Relaxed structures: I41/amd WB(001) on Pm-3m ScPt3(100)

8 cells of WB(001) on 5 of ScPt3(100), with [110] along [012]; the film is strained by +0.6% and +0.6% in the plane and −0.3% along its normal. The learned potential PET-MAD placed the film on the substrate, for up to three pairs of terminations. DFT then relaxed up to 6 Å on each side of the interface, with the rest of the substrate held and the rest of the film rigid, and the same atoms of each slab alone.

The interface (48 B, 45 Pt, 15 Sc and 48 W atoms), relaxed in r2SCAN+rVV10:
156
Lattice="3.9734 7.9469 0 -7.9469 3.9734 0 0 0 38.4" pbc="T T F"
Pt -1.989 1.986 7.737
Sc -7.946 3.972 7.662
Sc -3.973 3.972 7.662
Sc 0 3.972 7.662
Pt -5.963 5.959 7.737
Pt -1.989 5.959 7.737
Pt 1.984 5.959 7.737
Sc -3.973 7.946 7.662
Sc 0 7.946 7.662
Pt -1.989 9.933 7.737
Pt -3.973 1.986 9.683
Pt 0.001 1.986 9.683
Pt -5.961 3.974 9.682
Pt -1.987 3.974 9.682
Pt 1.986 3.974 9.682
Pt -3.973 5.96 9.683
Pt 0.001 5.96 9.683
Pt -1.987 7.948 9.682
Pt 1.986 7.948 9.682
Pt -3.973 9.933 9.683
Pt -1.987 1.988 11.68
Sc -3.975 3.972 11.678
Sc -0.002 3.972 11.678
Pt -5.96 5.961 11.68
Pt -1.987 5.961 11.68
Pt 1.987 5.961 11.68
Sc -3.975 7.946 11.678
Sc -0.002 7.946 11.678
Sc 3.971 7.946 11.678
Pt -1.987 9.935 11.68
Pt 1.982 3.973 13.64
Pt -0.002 5.963 13.643
Pt 1.989 7.948 13.64
Pt -3.974 9.931 13.643
Pt -0.001 1.987 13.656
Pt -5.958 3.986 13.652
Pt -1.991 3.962 13.651
Pt -3.963 5.959 13.651
Pt -1.988 7.947 13.658
Pt -0.013 9.935 13.651
Pt -2.034 1.973 15.626
Sc -0.001 3.976 15.603
Pt -1.976 5.915 15.63
Pt -5.914 5.974 15.627
Pt 1.985 5.961 15.622
Sc -3.979 7.949 15.603
Sc 0.003 7.946 15.604
Sc 3.972 7.946 15.603
Pt -2.001 9.98 15.63
Sc -3.975 3.974 15.652
Pt -0.001 1.988 17.484
Pt -1.989 7.948 17.488
Pt -5.983 3.989 17.679
Pt -1.966 3.96 17.676
Pt 1.924 4.005 17.665
Pt -3.955 5.978 17.678
Pt 0.035 6.025 17.676
Pt 2.046 7.919 17.665
Pt -4.013 9.872 17.674
Pt -0.022 9.918 17.676
B -1.981 2.962 19.527
B 0.966 3.961 19.54
B -5.975 4.998 19.524
B -2.96 5.973 19.525
B -0.023 6.984 19.547
B 2.998 7.973 19.542
B -3.96 8.923 19.55
B -1.023 9.935 19.522
W 1.983 5.967 19.917
W -3.978 3.981 20.031
W -0.005 1.994 20.091
W -1 4.978 20.075
W -4.978 6.956 20.076
W -1.991 7.954 20.087
W 0.996 8.95 20.076
W -2.983 10.929 20.075
W -2.001 2.996 21.843
W 1.001 3.996 21.847
W -5.956 4.964 21.842
W -2.997 5.957 21.842
W 0.011 6.956 21.848
W 2.963 7.938 21.848
W -3.994 8.951 21.849
W -0.986 9.95 21.841
B -0.005 1.994 22.528
B -3.978 3.98 22.524
B -0.996 4.976 22.521
B 1.982 5.967 22.514
B -4.975 6.957 22.532
B -1.991 7.954 22.53
B 0.991 8.95 22.532
B -2.988 10.931 22.521
B -1.495 1.495 23.57
B -5.466 3.482 23.573
B -2.491 4.479 23.574
B 0.495 5.475 23.575
B -6.461 6.465 23.569
B -3.485 7.455 23.571
B -0.499 8.452 23.57
B -4.479 10.433 23.575
W -3.485 2.494 24.269
W -0.505 3.483 24.262
W -7.451 4.478 24.262
W -4.472 5.466 24.269
W -1.492 6.464 24.267
W 1.491 7.455 24.273
W -5.475 8.453 24.273
W -2.491 9.444 24.267
W -1.494 1.497 26.034
W -5.468 3.484 26.034
W -2.488 4.477 26.034
W 0.492 5.47 26.034
W -6.461 6.464 26.034
W -3.481 7.457 26.034
W -0.501 8.45 26.034
W -4.474 10.437 26.034
B -3.483 2.492 26.724
B -0.502 3.485 26.724
B -7.456 4.479 26.724
B -4.476 5.472 26.724
B -1.496 6.465 26.724
B 1.484 7.459 26.724
B -5.469 8.452 26.724
B -2.489 9.445 26.724
B -0.007 1.995 27.811
B -3.98 3.982 27.811
B -1 4.975 27.811
B 1.98 5.969 27.811
B -4.974 6.962 27.811
B -1.994 7.955 27.811
B 0.987 8.949 27.811
B -2.987 10.935 27.811
W -1.991 2.987 28.439
W 0.989 3.981 28.439
W -5.965 4.974 28.439
W -2.985 5.968 28.439
W -0.005 6.961 28.439
W 2.975 7.954 28.439
W -3.978 8.948 28.439
W -0.998 9.941 28.439
W -0.007 1.994 30.251
W -3.98 3.98 30.251
W -1 4.974 30.251
W 1.98 5.967 30.251
W -4.974 6.96 30.251
W -1.994 7.954 30.251
W 0.986 8.947 30.251
W -2.987 10.934 30.251
B -1.995 2.988 30.737
B 0.985 3.981 30.737
B -5.968 4.974 30.737
B -2.988 5.968 30.737
B -0.008 6.961 30.737
B 2.972 7.954 30.737
B -3.981 8.948 30.737
B -1.001 9.941 30.737

The strained slab of I41/amd WB(001) alone (48 B and 48 W atoms), relaxed in r2SCAN+rVV10:
96
Lattice="3.9734 7.9469 0 -7.9469 3.9734 0 0 0 25.6" pbc="T T F"
B -1.992 2.99 7.231
B 0.988 3.983 7.23
B -5.966 4.976 7.23
B -2.985 5.97 7.231
B -0.005 6.963 7.23
B 2.975 7.956 7.231
B -3.979 8.95 7.231
B -0.999 9.943 7.231
W -0.005 1.996 7.685
W -3.979 3.983 7.685
W -0.999 4.976 7.685
W 1.981 5.97 7.685
W -4.972 6.963 7.685
W -1.992 7.956 7.685
W 0.988 8.95 7.685
W -2.985 10.936 7.685
W -1.992 2.989 9.502
W 0.988 3.983 9.502
W -5.965 4.976 9.502
W -2.985 5.97 9.502
W -0.005 6.963 9.502
W 2.975 7.956 9.502
W -3.979 8.95 9.502
W -0.999 9.943 9.502
B -0.005 1.996 10.171
B -3.979 3.983 10.171
B -0.999 4.976 10.171
B 1.981 5.97 10.171
B -4.972 6.963 10.171
B -1.992 7.956 10.171
B 0.988 8.95 10.171
B -2.985 10.936 10.171
B -1.495 1.5 11.225
B -5.469 3.486 11.225
B -2.489 4.48 11.225
B 0.491 5.473 11.225
B -6.462 6.466 11.225
B -3.482 7.46 11.225
B -0.502 8.453 11.225
B -4.475 10.44 11.225
W -3.482 2.493 11.916
W -0.502 3.486 11.916
W -7.456 4.48 11.916
W -4.475 5.473 11.916
W -1.495 6.466 11.916
W 1.485 7.46 11.916
W -5.469 8.453 11.916
W -2.489 9.446 11.916
W -1.495 1.499 13.682
W -5.469 3.486 13.682
W -2.488 4.479 13.682
W 0.492 5.473 13.682
W -6.462 6.466 13.682
W -3.482 7.459 13.682
W -0.502 8.453 13.682
W -4.475 10.44 13.682
B -3.483 2.494 14.372
B -0.503 3.488 14.372
B -7.457 4.481 14.372
B -4.477 5.474 14.372
B -1.497 6.468 14.372
B 1.484 7.461 14.372
B -5.47 8.454 14.372
B -2.49 9.448 14.372
B -0.008 1.998 15.458
B -3.981 3.984 15.458
B -1.001 4.978 15.458
B 1.979 5.971 15.458
B -4.974 6.964 15.458
B -1.994 7.958 15.458
B 0.986 8.951 15.458
B -2.988 10.938 15.458
W -1.992 2.99 16.087
W 0.988 3.983 16.087
W -5.966 4.977 16.087
W -2.986 5.97 16.087
W -0.005 6.963 16.087
W 2.975 7.957 16.087
W -3.979 8.95 16.087
W -0.999 9.943 16.087
W -0.008 1.996 17.899
W -3.981 3.983 17.899
W -1.001 4.976 17.899
W 1.979 5.97 17.899
W -4.974 6.963 17.899
W -1.994 7.956 17.899
W 0.986 8.95 17.899
W -2.988 10.936 17.899
B -1.995 2.99 18.385
B 0.985 3.983 18.385
B -5.969 4.977 18.385
B -2.989 5.97 18.385
B -0.009 6.963 18.385
B 2.971 7.957 18.385
B -3.982 8.95 18.385
B -1.002 9.944 18.385

The interface (48 B, 45 Pt, 15 Sc and 48 W atoms), relaxed in r2SCAN+rVV10:
156
Lattice="3.9734 7.9469 0 -7.9469 3.9734 0 0 0 36" pbc="T T F"
Pt 0 1.985 6.513
Pt -5.961 3.972 6.513
Pt -1.988 3.972 6.513
Pt 1.986 3.972 6.513
Pt -3.973 5.959 6.513
Pt 0 5.959 6.513
Pt -1.988 7.945 6.513
Pt 1.986 7.945 6.513
Pt -3.973 9.932 6.513
Pt 0 9.932 6.513
Pt -1.987 1.986 8.429
Sc -7.945 3.973 8.367
Sc -3.971 3.973 8.367
Sc 0.002 3.973 8.367
Pt -5.96 5.96 8.429
Pt -1.987 5.96 8.429
Pt 1.986 5.96 8.429
Sc -3.971 7.947 8.367
Sc 0.002 7.947 8.367
Pt -1.987 9.933 8.429
Pt -3.974 1.986 10.392
Pt 0 1.986 10.392
Pt -5.961 3.972 10.392
Pt -1.987 3.973 10.392
Pt 1.986 3.972 10.392
Pt -3.974 5.959 10.392
Pt 0 5.959 10.392
Pt -1.987 7.946 10.392
Pt 1.986 7.946 10.392
Pt -3.974 9.933 10.392
Sc -3.973 3.973 12.334
Sc -0.004 3.981 12.344
Pt 1.987 5.96 12.343
Sc -3.981 7.943 12.344
Sc 0.008 7.95 12.344
Sc -3.97 11.912 12.345
Pt -1.988 1.994 12.375
Pt -5.959 5.952 12.375
Pt -1.996 5.96 12.377
Pt -1.978 9.933 12.377
Pt 0 1.987 14.328
Pt 1.956 3.983 14.338
Pt 0.012 5.992 14.339
Pt -1.987 7.947 14.336
Pt 2.018 7.937 14.338
Pt -3.986 9.902 14.339
Pt -3.958 2.013 14.382
Pt -5.931 3.959 14.381
Pt -2.016 3.988 14.381
Pt -3.989 5.934 14.382
Sc -7.824 3.932 16.182
Sc -0.122 4.015 16.182
Sc -4.017 7.82 16.189
Sc 0.044 8.074 16.189
Sc -3.973 3.973 16.28
Pt 1.986 5.96 16.383
Pt -1.816 1.828 16.451
Pt -6.13 6.119 16.451
Pt -1.817 6.126 16.451
Pt -2.155 9.769 16.451
B 0.002 1.988 17.999
B -1.985 7.948 18.022
B -1.026 4.987 18.269
B -4.978 6.923 18.288
B 1.007 8.972 18.288
B -2.944 10.909 18.269
B 1.988 5.961 18.402
B -3.972 3.974 18.573
W -1.982 3.039 18.835
W 1.041 3.966 18.788
W -5.962 4.91 18.835
W -3.037 5.962 18.838
W -0.015 6.914 18.791
W 2.935 7.957 18.789
W -3.955 8.982 18.791
W -0.934 9.934 18.838
W 0.001 1.988 20.528
W -1.985 7.948 20.539
W -0.996 4.971 20.603
W 1.988 5.961 20.636
W -4.974 6.952 20.618
W 1.003 8.944 20.618
W -2.975 10.925 20.603
W -3.972 3.975 20.714
B -1.981 2.991 21.303
B 0.988 3.977 21.277
B -5.963 4.958 21.303
B -2.986 5.967 21.305
B 0.004 6.96 21.282
B 2.988 7.945 21.277
B -3.975 8.937 21.282
B -0.984 9.929 21.305
B -0.489 3.474 22.308
B -7.454 4.475 22.308
B -1.492 6.468 22.308
B 1.496 7.452 22.339
B -5.466 8.444 22.34
B -2.478 9.428 22.308
B -3.47 2.476 22.378
B -4.473 5.473 22.378
W -1.471 1.492 23.023
W 0.49 5.468 23.031
W -6.473 6.458 23.023
W -3.464 7.461 23.024
W -0.506 8.435 23.024
W -4.46 10.428 23.031
W -5.482 3.47 23.052
W -2.462 4.479 23.052
W -3.475 2.485 24.797
W -0.495 3.478 24.797
W -7.448 4.471 24.797
W -4.468 5.465 24.797
W -1.488 6.458 24.797
W 1.492 7.452 24.797
W -5.462 8.445 24.797
W -2.481 9.438 24.797
B -1.49 1.493 25.488
B -5.463 3.48 25.488
B -2.483 4.473 25.488
B 0.497 5.467 25.488
B -6.456 6.46 25.488
B -3.476 7.453 25.488
B -0.496 8.447 25.488
B -4.47 10.433 25.488
B -1.987 2.983 26.574
B 0.993 3.976 26.574
B -5.961 4.97 26.574
B -2.981 5.963 26.574
B -0.001 6.957 26.574
B 2.979 7.95 26.574
B -3.974 8.943 26.574
B -0.994 9.937 26.574
W 0.002 1.989 27.203
W -3.972 3.975 27.203
W -0.992 4.969 27.203
W 1.988 5.962 27.203
W -4.965 6.955 27.203
W -1.985 7.949 27.203
W 0.995 8.942 27.203
W -2.979 10.929 27.203
W -1.987 2.982 29.014
W 0.993 3.975 29.014
W -5.961 4.968 29.014
W -2.981 5.962 29.014
W -0.001 6.955 29.014
W 2.979 7.948 29.014
W -3.974 8.942 29.014
W -0.994 9.935 29.014
B -0.002 1.989 29.5
B -3.975 3.975 29.5
B -0.995 4.969 29.5
B 1.985 5.962 29.5
B -4.968 6.956 29.5
B -1.988 7.949 29.5
B 0.992 8.942 29.5
B -2.982 10.929 29.5
